Relaxed point defects in Sr2AgGe2 (C2/m)

Each is one defect in a periodic cell, named by the atoms that it adds and removes. Nearby atoms may have rearranged, and its site needn't be the most stable one. Unless it was free, the lattice is the bulk crystal's, which may come from another functional.

One interstitial H atom (Ag8Ge16HSr16), relaxed in r2SCAN with the lattice free:
41
Lattice="0 -9.2423 0 -5.5285 0 10.0113 -17.0713 0 9.9794" pbc="T T T"
Ge -0.975 -4.632 0.698
Ge -0.99 -0.011 0.673
Ag -1.869 -6.93 1.694
Ag -1.869 -2.334 1.694
H -5.776 -4.632 3.662
Ge -3.405 -7.033 3.908
Ge -3.405 -2.231 3.908
Sr -4.46 -4.632 5.821
Sr -10.172 -6.964 6.004
Sr -10.172 -2.3 6.004
Ge -7.788 -0.011 6.03
Sr -4.401 -0.011 5.97
Ge -7.911 -4.632 6.091
Ag -9.487 -4.632 8.27
Ag -9.424 -0.011 8.253
Sr -7.071 -6.934 8.379
Sr -12.848 -4.632 8.383
Sr -7.071 -2.331 8.379
Sr -12.84 -0.011 8.398
Ge -10.316 -6.932 9.302
Ge -10.316 -2.332 9.302
Ge -12.333 -6.965 10.676
Ge -12.333 -2.3 10.676
Sr -15.543 -6.925 11.501
Sr -15.543 -2.34 11.501
Sr -9.794 -0.011 11.581
Ag -13.203 -4.632 11.726
Sr -9.868 -4.632 11.692
Ag -13.16 -0.011 11.768
Sr -18.171 -4.632 13.941
Ge -14.874 -4.632 13.925
Sr -18.112 -0.011 13.911
Ge -14.754 -0.011 13.903
Sr -12.388 -6.826 13.958
Sr -12.388 -2.438 13.958
Ge -19.085 -6.968 16.033
Ge -19.085 -2.296 16.033
Ag -20.759 -6.931 18.169
Ag -20.759 -2.333 18.169
Ge -21.711 -4.632 19.113
Ge -21.645 -0.011 19.203
